Relaxed structures from a DFT study of the reaction Ga(CH3)3(g) → Ga(CH3)2* + CH3* (dissociative adsorption; Ga(CH3)2 goes to the P atom and CH3 to the Ga atom) at two bonded surface atoms (bare Ga and bare P) on clean GaP(110)

They can include metastable forms, forms that only their symmetry keeps from distorting, and reference structures, such as a clean host or a free molecule. Many lattices were held, and may come from another functional. Learned potentials proposed many of the starting structures, and made any amorphous part.

A slab (3 C, 31 Ga, 21 H and 30 P atoms), relaxed in r2SCAN+rVV10 with the first 24 atoms held:
85
Lattice="11.5332 0 0 0 10.8736 0 0 0 27.5" pbc="T T F"
H 1.922 3.625 6
H 5.767 3.625 6
H 9.611 3.625 6
H 1.922 9.062 6
H 5.767 9.062 6
H 9.611 9.062 6
H 0 0.534 6.114
H 3.844 0.534 6.114
H 7.689 0.534 6.114
H 0 5.97 6.114
H 3.844 5.97 6.114
H 7.689 5.97 6.114
P 0 1.359 7.282
P 3.844 1.359 7.282
P 7.689 1.359 7.282
Ga 1.922 2.718 7.282
Ga 5.767 2.718 7.282
Ga 9.611 2.718 7.282
P 0 6.796 7.282
P 3.844 6.796 7.282
P 7.689 6.796 7.282
Ga 1.922 8.155 7.282
Ga 5.767 8.155 7.282
Ga 9.611 8.155 7.282
P 1.924 4.017 9.214
P 5.767 4.003 9.231
P 9.609 4.01 9.221
Ga 3.853 5.371 9.178
Ga 7.685 5.369 9.176
Ga 11.529 5.37 9.174
P 1.923 9.449 9.217
P 5.767 9.448 9.22
P 9.608 9.453 9.214
Ga 3.847 10.808 9.172
Ga 7.686 10.814 9.179
Ga 11.531 10.808 9.175
P 3.848 1.287 11.111
P 7.686 1.279 11.125
P 11.528 1.28 11.123
Ga 1.916 2.644 11.105
Ga 9.602 2.65 11.128
P 3.848 6.706 11.131
P 7.694 6.709 11.125
P 11.525 6.714 11.118
Ga 1.922 8.069 11.106
Ga 5.773 8.075 11.117
Ga 9.607 8.088 11.11
Ga 5.776 2.658 11.16
P 1.916 4.047 13.02
P 1.923 9.458 13.031
P 5.794 9.453 13.046
P 9.6 9.474 13.031
Ga 3.869 10.776 13.031
P 5.777 3.984 13.095
P 9.6 4.014 13.063
Ga 3.883 5.368 13.116
Ga 7.664 5.38 13.111
Ga 11.511 5.387 13.099
Ga 11.531 10.816 13.095
Ga 7.688 10.871 13.134
Ga 1.812 2.332 14.548
Ga 1.913 7.696 14.528
Ga 9.607 7.731 14.549
Ga 9.583 2.258 14.591
Ga 5.77 7.714 14.582
P 3.871 1.327 14.917
Ga 5.907 2.686 15.079
P 7.685 1.134 15.173
P 11.518 1.119 15.174
P 3.832 6.585 15.158
P 7.7 6.587 15.164
P 11.525 6.581 15.154
H 6.006 9.729 16.386
C 5.72 3.633 16.8
Ga 3.851 0.149 16.923
H 4.775 4.177 16.858
H 6.538 4.345 16.931
C 5.26 9.69 17.186
H 4.819 8.69 17.253
H 5.767 2.901 17.614
H 1.555 0.216 17.983
H 5.779 9.882 18.131
C 2.515 0.671 18.244
H 2.372 1.754 18.24
H 2.796 0.347 19.248

A slab (3 C, 31 Ga, 21 H and 30 P atoms), relaxed in r2SCAN+rVV10 with the first 24 atoms held:
85
Lattice="11.5332 0 0 0 10.8736 0 0 0 27.5" pbc="T T F"
H 1.922 3.625 6
H 5.767 3.625 6
H 9.611 3.625 6
H 1.922 9.062 6
H 5.767 9.062 6
H 9.611 9.062 6
H 0 0.534 6.114
H 3.844 0.534 6.114
H 7.689 0.534 6.114
H 0 5.97 6.114
H 3.844 5.97 6.114
H 7.689 5.97 6.114
P 0 1.359 7.282
P 3.844 1.359 7.282
P 7.689 1.359 7.282
Ga 1.922 2.718 7.282
Ga 5.767 2.718 7.282
Ga 9.611 2.718 7.282
P 0 6.796 7.282
P 3.844 6.796 7.282
P 7.689 6.796 7.282
Ga 1.922 8.155 7.282
Ga 5.767 8.155 7.282
Ga 9.611 8.155 7.282
P 1.922 4.014 9.216
P 5.768 4.015 9.216
P 9.611 4.013 9.216
Ga 3.844 5.375 9.178
Ga 7.69 5.376 9.179
Ga 11.532 5.375 9.179
P 1.922 9.447 9.217
P 5.767 9.448 9.218
P 9.61 9.448 9.221
Ga 0 10.807 9.176
Ga 3.845 10.806 9.174
Ga 7.688 10.807 9.176
P 3.844 1.281 11.119
P 7.691 1.273 11.126
P 11.531 1.271 11.127
Ga 1.916 2.644 11.111
Ga 5.772 2.644 11.109
Ga 9.612 2.646 11.112
P 3.843 6.712 11.124
P 7.69 6.715 11.129
P 11.531 6.714 11.128
Ga 1.92 8.079 11.115
Ga 5.767 8.078 11.116
Ga 9.61 8.086 11.127
P 1.922 4.037 13.028
P 5.765 4.036 13.027
P 9.61 4.039 13.027
P 1.918 9.438 13.039
P 5.77 9.439 13.04
Ga 3.844 5.407 13.123
Ga 7.688 5.404 13.126
Ga 11.531 5.405 13.125
P 9.61 9.457 13.064
Ga 0.007 10.813 13.112
Ga 3.844 10.787 13.067
Ga 7.681 10.815 13.109
Ga 9.61 2.298 14.54
Ga 1.861 2.32 14.562
Ga 5.826 2.319 14.562
Ga 9.609 7.702 14.591
Ga 1.919 7.772 14.684
Ga 5.766 7.771 14.683
P 3.843 1.218 15.074
P 7.706 1.146 15.169
P 11.515 1.148 15.171
P 3.842 6.563 15.158
P 7.689 6.568 15.181
P 11.529 6.568 15.18
H 1.858 9.657 15.857
H 5.83 9.656 15.863
C 2.198 9.494 16.893
C 5.49 9.5 16.9
H 2.465 8.447 17.08
H 5.229 8.453 17.092
Ga 3.842 10.621 17.172
H 1.342 9.748 17.522
H 6.345 9.762 17.527
H 2.945 1.758 18.514
H 4.718 1.756 18.533
C 3.83 1.12 18.585
H 3.819 0.641 19.57

A slab (3 C, 31 Ga, 21 H and 30 P atoms), relaxed in r2SCAN+rVV10 with the first 24 atoms held:
85
Lattice="11.5332 0 0 0 10.8736 0 0 0 27.5" pbc="T T F"
H 1.922 3.625 6
H 5.767 3.625 6
H 9.611 3.625 6
H 1.922 9.062 6
H 5.767 9.062 6
H 9.611 9.062 6
H 0 0.534 6.114
H 3.844 0.534 6.114
H 7.689 0.534 6.114
H 0 5.97 6.114
H 3.844 5.97 6.114
H 7.689 5.97 6.114
P 0 1.359 7.282
P 3.844 1.359 7.282
P 7.689 1.359 7.282
Ga 1.922 2.718 7.282
Ga 5.767 2.718 7.282
Ga 9.611 2.718 7.282
P 0 6.796 7.282
P 3.844 6.796 7.282
P 7.689 6.796 7.282
Ga 1.922 8.155 7.282
Ga 5.767 8.155 7.282
Ga 9.611 8.155 7.282
P 1.921 4.015 9.216
P 5.768 4.016 9.216
P 9.61 4.013 9.216
Ga 3.845 5.375 9.179
Ga 7.69 5.377 9.18
Ga 11.531 5.376 9.18
P 1.922 9.448 9.218
P 5.767 9.448 9.219
P 9.61 9.448 9.222
Ga 0 10.807 9.177
Ga 3.844 10.806 9.174
Ga 7.689 10.808 9.177
P 3.844 1.283 11.119
P 7.691 1.273 11.129
P 11.531 1.274 11.128
Ga 1.916 2.648 11.111
Ga 5.773 2.645 11.11
Ga 9.611 2.648 11.114
P 3.844 6.713 11.125
P 7.691 6.716 11.13
P 11.531 6.717 11.129
Ga 1.921 8.079 11.116
Ga 5.767 8.08 11.118
Ga 9.61 8.089 11.129
P 1.923 4.044 13.028
P 5.767 4.038 13.028
P 9.612 4.042 13.03
P 1.919 9.434 13.042
P 5.77 9.442 13.043
Ga 0 5.413 13.13
Ga 3.846 5.412 13.128
Ga 7.688 5.407 13.129
P 9.612 9.46 13.067
Ga 0.012 10.814 13.111
Ga 3.842 10.787 13.065
Ga 7.682 10.816 13.116
Ga 9.614 2.301 14.541
Ga 1.863 2.327 14.562
Ga 5.832 2.324 14.565
Ga 9.609 7.706 14.595
Ga 1.917 7.79 14.722
Ga 5.765 7.774 14.688
P 3.846 1.224 15.069
P 7.709 1.15 15.175
P 11.52 1.15 15.17
P 3.844 6.566 15.164
P 7.689 6.572 15.184
P 11.527 6.572 15.187
H 1.922 9.67 15.8
H 5.804 9.628 15.862
C 2.209 9.487 16.849
C 5.486 9.513 16.913
H 2.503 8.449 17.039
H 5.239 8.473 17.152
Ga 3.838 10.636 17.163
H 1.324 9.72 17.446
H 6.353 9.811 17.508
H 2.906 1.777 18.466
C 3.782 1.132 18.575
H 4.677 1.759 18.553
H 3.728 0.656 19.559

A slab (3 C, 31 Ga, 21 H and 30 P atoms), relaxed in r2SCAN+rVV10 with the first 24 atoms held:
85
Lattice="11.5332 0 0 0 10.8736 0 0 0 27.5" pbc="T T F"
H 1.922 3.625 6
H 5.767 3.625 6
H 9.611 3.625 6
H 1.922 9.062 6
H 5.767 9.062 6
H 9.611 9.062 6
H 0 0.534 6.114
H 3.844 0.534 6.114
H 7.689 0.534 6.114
H 0 5.97 6.114
H 3.844 5.97 6.114
H 7.689 5.97 6.114
P 0 1.359 7.282
P 3.844 1.359 7.282
P 7.689 1.359 7.282
Ga 1.922 2.718 7.282
Ga 5.767 2.718 7.282
Ga 9.611 2.718 7.282
P 0 6.796 7.282
P 3.844 6.796 7.282
P 7.689 6.796 7.282
Ga 1.922 8.155 7.282
Ga 5.767 8.155 7.282
Ga 9.611 8.155 7.282
P 1.922 4.015 9.216
P 5.768 4.014 9.217
P 9.611 4.012 9.216
Ga 3.845 5.374 9.178
Ga 7.691 5.376 9.179
Ga 11.531 5.375 9.18
P 1.923 9.447 9.218
P 5.767 9.448 9.218
P 9.611 9.448 9.222
Ga 0 10.806 9.176
Ga 3.845 10.806 9.174
Ga 7.689 10.808 9.177
P 3.844 1.282 11.119
P 7.692 1.271 11.13
P 11.532 1.272 11.127
Ga 1.916 2.646 11.11
Ga 5.774 2.643 11.11
Ga 9.612 2.646 11.114
P 3.845 6.712 11.125
P 7.691 6.715 11.129
P 11.531 6.716 11.128
Ga 1.922 8.078 11.115
Ga 5.768 8.079 11.117
Ga 9.611 8.087 11.129
P 1.922 4.042 13.026
P 5.767 4.035 13.028
P 9.614 4.04 13.029
P 1.92 9.432 13.04
P 5.771 9.44 13.042
Ga 0 5.412 13.13
Ga 3.846 5.41 13.126
Ga 7.689 5.402 13.126
P 9.613 9.458 13.067
Ga 0.013 10.812 13.111
Ga 3.842 10.786 13.065
Ga 7.683 10.814 13.117
Ga 9.614 2.299 14.54
Ga 1.862 2.326 14.56
Ga 5.832 2.322 14.566
Ga 9.61 7.703 14.594
Ga 1.918 7.791 14.724
Ga 5.766 7.765 14.677
P 3.846 1.223 15.069
P 7.71 1.148 15.176
P 11.52 1.148 15.17
P 3.845 6.563 15.162
P 7.69 6.568 15.181
P 11.528 6.57 15.187
H 1.932 9.665 15.787
H 5.805 9.627 15.871
C 2.21 9.476 16.837
C 5.487 9.525 16.922
H 2.512 8.439 17.025
H 5.25 8.484 17.171
Ga 3.832 10.634 17.163
H 1.32 9.701 17.429
H 6.351 9.835 17.516
H 2.837 1.735 18.478
H 4.609 1.794 18.539
C 3.742 1.129 18.575
H 3.723 0.653 19.56
